Relaxed structures: Al2Se2Te

In Al2Se2Te, one Se atom in 16 was replaced by Cl, As or Bi. All runs used one cell of 40 atoms, in which the atoms and the lattice relaxed.

Al2Se2Te (I41md), relaxed in r2SCAN+D4:
{"group": "I4_1md", "cell": {"a": 7.277, "c": 10.699}, "sites": [["Al", "8b", 0, 0.2212, 0.9996], ["Se", "8b", 0, 0.2507, 0.2238], ["Te", "4a", 0, 0, 0.6025]]}

Cl substituting for Se in Al2Se2Te (I41md), 1 in 16, relaxed in r2SCAN:
40
Lattice="-7.3594 -7.3004 0.0056 -7.3594 7.3004 -0.0056 7.3594 0.0084 -10.8148" pbc="T T T"
Al 0 -5.67 -10.78
Al 0 5.704 -10.814
Te -3.714 -3.79 -9.666
Te -3.645 3.511 -9.672
Cl 0 -5.342 -8.658
Se 0 -1.725 -8.442
Se 0 1.866 -8.435
Se 0 5.516 -8.393
Al -1.598 3.685 -8.14
Al 1.598 3.685 -8.14
Al -2.152 -2.714 -7.916
Al 2.152 -2.714 -7.916
Te -3.616 -0.255 -7.003
Te 3.616 -0.255 -7.003
Se -5.524 -3.746 -5.715
Se -1.843 -3.726 -5.721
Se -5.516 3.575 -5.727
Se -1.835 3.555 -5.721
Al -3.689 -5.346 -5.506
Al -3.671 1.954 -5.512
Al -3.692 -2.189 -5.277
Al -3.667 5.111 -5.283
Te 0 -0.113 -4.253
Te -7.359 -0.047 -4.273
Se -3.686 -5.557 -3.079
Se -3.674 1.744 -3.084
Se -3.706 -1.872 -2.907
Se -3.653 5.429 -2.912
Al -12.666 -0.056 -2.696
Al -2.053 -0.056 -2.696
Al -9.409 -0.03 -2.714
Al -5.31 -0.03 -2.714
Te -7.359 -3.667 -1.574
Te -7.359 3.662 -1.584
Se -12.9 0.006 -0.298
Se -9.177 0.013 -0.314
Se -5.542 0.013 -0.314
Se -1.819 0.006 -0.298
Al -7.359 -1.612 -0.041
Al -7.359 1.629 -0.024

Cl substituting for Se in Al2Se2Te (I41md), 1 in 16, relaxed in PBEsol:
40
Lattice="-7.2598 -7.2141 0.039 -7.2598 7.2141 -0.039 7.2598 0.0578 -10.6322" pbc="T T T"
Al 0 -5.498 -10.595
Al 0 5.716 -10.641
Te -3.669 -3.711 -9.588
Te -3.591 3.503 -9.627
Cl 0 -5.071 -8.461
Se 0 1.903 -8.281
Se 0 -1.577 -8.237
Se 0 5.57 -8.218
Al -1.597 3.728 -8.019
Al 1.597 3.728 -8.019
Al -2.066 -2.763 -7.8
Al 2.066 -2.763 -7.8
Te -3.556 -0.288 -6.94
Te 3.556 -0.288 -6.94
Se -5.475 -3.69 -5.567
Se -1.759 -3.72 -5.587
Se -5.501 3.494 -5.626
Se -1.785 3.524 -5.606
Al -3.644 -5.306 -5.404
Al -3.615 1.908 -5.443
Al -3.608 -2.172 -5.166
Al -3.652 5.042 -5.205
Te -7.26 -0.075 -4.265
Te 0 -0.12 -4.23
Se -3.628 -5.444 -2.972
Se -3.632 1.77 -3.011
Se -3.639 -1.881 -2.791
Se -3.621 5.333 -2.83
Al -9.28 -0.033 -2.67
Al -5.239 -0.033 -2.67
Al -12.498 -0.036 -2.637
Al -2.022 -0.036 -2.637
Te -7.26 -3.588 -1.616
Te -7.26 3.661 -1.645
Se -9.091 0.046 -0.27
Se -5.428 0.046 -0.27
Se -12.69 0.053 -0.23
Se -1.83 0.053 -0.23
Al -7.26 -1.564 -0.03
Al -7.26 1.654 -0.046

Cl substituting for Se in Al2Se2Te (I41md), 1 in 16, relaxed in r2SCAN+D4:
40
Lattice="-7.3056 -7.2568 0.0105 -7.3056 7.2568 -0.0105 7.3056 0.0156 -10.6995" pbc="T T T"
Al 0 5.68 -10.7
Al 0 -5.62 -10.649
Te -3.688 -3.77 -9.605
Te -3.617 3.487 -9.615
Cl 0 -5.281 -8.527
Se 0 -1.69 -8.338
Se 0 1.855 -8.331
Se 0 5.506 -8.287
Al -1.592 3.674 -8.057
Al 1.592 3.674 -8.057
Al -2.128 -2.715 -7.843
Al 2.128 -2.715 -7.843
Te -3.596 -0.254 -6.955
Te 3.596 -0.254 -6.955
Se -1.806 -3.71 -5.651
Se -5.5 3.547 -5.662
Se -5.491 -3.72 -5.635
Se -1.814 3.537 -5.646
Al -3.649 1.942 -5.456
Al -3.657 -5.315 -5.445
Al -3.655 -2.174 -5.219
Al -3.65 5.083 -5.229
Te -7.306 -0.056 -4.263
Te 0 -0.103 -4.233
Se -3.654 -5.505 -3.025
Se -3.652 1.752 -3.035
Se -3.672 -1.87 -2.854
Se -3.633 5.387 -2.865
Al -12.574 -0.047 -2.663
Al -9.34 -0.031 -2.69
Al -5.271 -0.031 -2.69
Al -2.037 -0.047 -2.663
Te -7.306 -3.649 -1.583
Te -7.306 3.645 -1.6
Se -12.793 0.012 -0.269
Se -9.123 0.015 -0.296
Se -5.488 0.015 -0.296
Se -1.818 0.012 -0.269
Al -7.306 -1.6 -0.045
Al -7.306 1.624 -0.027

As substituting for Se in Al2Se2Te (I41md), 1 in 16, spin-polarized, relaxed in r2SCAN:
40
Lattice="-7.3774 -7.2779 -0.0334 -7.3774 7.2779 0.0334 7.3774 -0.0493 -10.8769" pbc="T T T"
Al 0 1.531 -10.849
Te -3.743 -3.649 -9.722
Te -3.635 3.629 -9.689
As 0 -5.407 -8.559
Se 0 -2.029 -8.551
Se 0 5.428 -8.45
Se 0 1.781 -8.435
Al -1.738 -3.749 -8.126
Al 1.738 -3.749 -8.126
Al -1.609 3.606 -8.125
Al 1.609 3.606 -8.125
Te -3.721 0.021 -6.997
Te 3.721 0.021 -6.997
Se -5.536 -3.654 -5.752
Se -1.898 -3.612 -5.727
Se -1.841 3.624 -5.719
Se -5.479 3.666 -5.693
Al -3.697 -5.242 -5.434
Al -3.734 -2.025 -5.441
Al -3.68 2.036 -5.401
Al -3.643 5.253 -5.408
Te 0 -0.032 -4.29
Te -7.377 0.025 -4.25
Se -3.707 -5.483 -3.034
Se -3.716 -1.815 -3.035
Se -3.67 1.795 -3.001
Se -3.662 5.463 -3.002
Al -12.698 -0.034 -2.738
Al -9.436 0.007 -2.701
Al -5.318 0.007 -2.701
Al -2.057 -0.034 -2.738
Te -7.377 -3.655 -1.703
Te -7.377 3.611 -1.544
Se -12.932 -0.027 -0.342
Se -9.194 -0.031 -0.293
Se -5.56 -0.031 -0.293
Se -1.823 -0.027 -0.342
Al -7.377 -5.679 -0.089
Al -7.377 -1.667 -0.08
Al -7.377 5.659 0.007

As substituting for Se in Al2Se2Te (I41md), 1 in 16, spin-polarized, relaxed in PBEsol:
40
Lattice="-7.2798 -7.171 -0.036 -7.2798 7.171 0.036 7.2798 -0.0531 -10.7192" pbc="T T T"
Al 0 -5.633 -10.711
Al 0 1.51 -10.699
Te -3.673 -3.604 -9.647
Te -3.607 3.567 -9.611
Se 0 -1.945 -8.38
As 0 -5.523 -8.297
Se 0 1.709 -8.284
Se 0 5.38 -8.303
Al -1.658 -3.753 -8.036
Al 1.658 -3.753 -8.036
Al -1.606 3.542 -8.013
Al 1.605 3.542 -8.013
Te -3.691 0.042 -6.979
Te 3.691 0.042 -6.979
Se -5.498 -3.596 -5.642
Se -1.828 -3.539 -5.631
Se -5.451 3.632 -5.595
Se -1.781 3.575 -5.606
Al -3.633 -5.155 -5.364
Al -3.683 -1.977 -5.384
Al -3.646 2.016 -5.328
Al -3.596 5.194 -5.348
Te -7.28 0.027 -4.26
Te 0 -0.031 -4.293
Se -3.656 -5.353 -2.962
Se -3.666 -1.816 -2.976
Se -3.624 1.818 -2.926
Se -3.614 5.355 -2.94
Al -12.538 -0.02 -2.695
Al -9.306 0.015 -2.664
Al -5.254 0.015 -2.664
Al -2.022 -0.02 -2.695
Te -7.28 -3.621 -1.699
Te -7.28 3.556 -1.598
Se -12.72 -0.027 -0.3
Se -9.114 -0.03 -0.256
Se -5.446 -0.03 -0.256
Se -1.839 -0.027 -0.3
Al -7.28 -1.648 -0.06
Al -7.28 5.573 -0.005

As substituting for Se in Al2Se2Te (I41md), 1 in 16, spin-polarized, relaxed in r2SCAN+D4:
40
Lattice="-7.3303 -7.2309 -0.0338 -7.3303 7.2309 0.0338 7.3303 -0.0499 -10.775" pbc="T T T"
Al 0 1.522 -10.746
Te -3.719 -3.623 -9.662
Te -3.611 3.608 -9.629
As 0 -5.392 -8.461
Se 0 -2.002 -8.452
Se 0 5.409 -8.353
Se 0 1.758 -8.34
Al -1.727 -3.727 -8.053
Al 1.727 -3.727 -8.053
Al -1.6 3.584 -8.051
Al 1.6 3.584 -8.051
Te -3.698 0.019 -6.963
Te 3.698 0.019 -6.963
Se -5.512 -3.632 -5.685
Se -1.873 -3.589 -5.659
Se -1.818 3.599 -5.651
Se -5.458 3.641 -5.626
Al -3.673 -5.211 -5.386
Al -3.71 -2.011 -5.393
Al -3.658 2.02 -5.352
Al -3.62 5.22 -5.359
Te 0 -0.042 -4.278
Te -7.33 0.03 -4.241
Se -3.685 -5.437 -2.993
Se -3.695 -1.817 -2.993
Se -3.645 1.794 -2.959
Se -3.636 5.414 -2.959
Al -12.617 -0.037 -2.712
Al -9.374 0.008 -2.677
Al -5.287 0.008 -2.677
Al -2.043 -0.037 -2.712
Te -7.33 -3.631 -1.707
Te -7.33 3.588 -1.555
Se -12.836 -0.028 -0.323
Se -9.149 -0.03 -0.275
Se -5.512 -0.03 -0.275
Se -1.825 -0.028 -0.323
Al -7.33 -5.641 -0.085
Al -7.33 -1.656 -0.074
Al -7.33 5.622 0.009

Bi substituting for Se in Al2Se2Te (I41md), 1 in 16, spin-polarized, relaxed in r2SCAN:
40
Lattice="-7.2956 -7.3827 -0.0772 -7.2956 7.3827 0.0772 7.2956 -0.1144 -10.9281" pbc="T T T"
Al 0 -5.931 -10.903
Te -3.576 -3.817 -9.765
Te -3.72 3.566 -9.688
Se 0 5.286 -8.583
Se 0 -1.877 -8.549
Se 0 1.707 -8.494
Al -1.535 -3.728 -8.161
Al 1.535 -3.728 -8.161
Al -1.633 3.516 -8.191
Al 1.633 3.516 -8.191
Bi -7.296 1.304 -8.087
Te -3.801 0.059 -7.023
Te 3.801 0.059 -7.023
Se -5.475 -3.743 -5.853
Se -1.86 -3.579 -5.757
Se -1.82 3.639 -5.775
Se -5.435 3.804 -5.68
Al -3.598 -5.278 -5.502
Al -3.739 -2.042 -5.501
Al -3.698 2.105 -5.425
Al -3.557 5.341 -5.424
Te 0 -0.039 -4.373
Te -7.296 0.013 -4.278
Se -3.671 -5.571 -3.109
Se -3.696 -1.826 -3.095
Se -3.625 1.812 -3.032
Se -3.6 5.557 -3.018
Al -12.56 -0.04 -2.794
Al -2.031 -0.04 -2.794
Al -9.334 0.014 -2.72
Al -5.257 0.014 -2.72
Te -7.296 3.615 -1.577
Te -7.296 -3.735 -1.546
Se -12.785 -0.082 -0.404
Se -1.807 -0.082 -0.404
Se -9.109 -0.022 -0.316
Se -5.482 -0.021 -0.316
Al -7.296 5.688 -0.061
Al -7.296 -1.657 -0.039
Al -7.296 1.593 0.011

Bi substituting for Se in Al2Se2Te (I41md), 1 in 16, spin-polarized, relaxed in PBEsol:
40
Lattice="-7.2154 -7.2991 -0.0838 -7.2154 7.2991 0.0838 7.2154 -0.1245 -10.7808" pbc="T T T"
Al 0 1.438 -10.761
Al 0 -5.884 -10.705
Te -3.539 -3.809 -9.708
Te -3.676 3.49 -9.624
Se 0 5.218 -8.451
Se 0 -1.871 -8.421
Se 0 1.614 -8.334
Al -1.522 -3.746 -8.072
Al 1.522 -3.746 -8.072
Al -1.625 3.436 -8.084
Al 1.625 3.436 -8.084
Bi -7.215 1.209 -7.883
Te -3.823 0.104 -6.991
Te 3.823 0.104 -6.991
Se -5.45 -3.7 -5.752
Se -1.808 -3.492 -5.667
Se -1.766 3.599 -5.669
Se -5.408 3.807 -5.583
Al -3.537 -5.19 -5.423
Al -3.717 -1.99 -5.447
Al -3.498 5.309 -5.364
Al -3.679 2.109 -5.339
Te 0 -0.039 -4.371
Te -7.215 0.031 -4.275
Se -3.633 -5.457 -3.03
Se -3.66 -1.822 -3.038
Se -3.555 5.477 -2.955
Se -3.582 1.842 -2.946
Al -12.427 -0.027 -2.757
Al -2.004 -0.027 -2.757
Al -9.227 0.033 -2.678
Al -5.204 0.033 -2.678
Te -7.215 -3.73 -1.565
Te -7.215 3.546 -1.62
Se -12.612 -0.093 -0.364
Se -1.818 -0.093 -0.364
Se -9.044 -0.037 -0.276
Se -5.387 -0.037 -0.276
Al -7.215 -1.661 -0.05
Al -7.215 5.601 -0.076

Bi substituting for Se in Al2Se2Te (I41md), 1 in 16, spin-polarized, relaxed in r2SCAN+D4:
40
Lattice="-7.2505 -7.3392 -0.0725 -7.2505 7.3392 0.0725 7.2505 -0.1079 -10.8261" pbc="T T T"
Al 0 -5.882 -10.8
Te -3.552 -3.798 -9.7
Te -3.699 3.541 -9.627
Se 0 -1.846 -8.454
Se 0 5.265 -8.497
Se 0 1.688 -8.4
Al -1.524 -3.701 -8.086
Al 1.524 -3.701 -8.086
Al -1.626 3.496 -8.118
Al 1.626 3.496 -8.118
Bi -7.251 1.294 -7.999
Te -3.767 0.06 -6.984
Te 3.767 0.06 -6.984
Se -5.452 -3.717 -5.782
Se -1.835 -3.556 -5.687
Se -1.799 3.622 -5.709
Se -5.416 3.783 -5.614
Al -3.575 -5.245 -5.448
Al -3.713 -2.026 -5.449
Al -3.676 2.094 -5.375
Al -3.537 5.313 -5.377
Te 0 -0.03 -4.36
Te -7.251 0.009 -4.257
Se -3.648 -5.523 -3.061
Se -3.671 -1.824 -3.05
Se -3.602 1.817 -2.989
Se -3.579 5.516 -2.977
Al -12.484 -0.035 -2.769
Al -2.017 -0.035 -2.769
Al -9.277 0.017 -2.69
Al -5.224 0.017 -2.69
Te -7.251 -3.711 -1.563
Te -7.251 3.59 -1.598
Se -12.696 -0.08 -0.385
Se -1.805 -0.08 -0.385
Se -9.065 -0.02 -0.295
Se -5.436 -0.02 -0.295
Al -7.251 5.651 -0.07
Al -7.251 -1.647 -0.041
Al -7.251 1.586 0.01
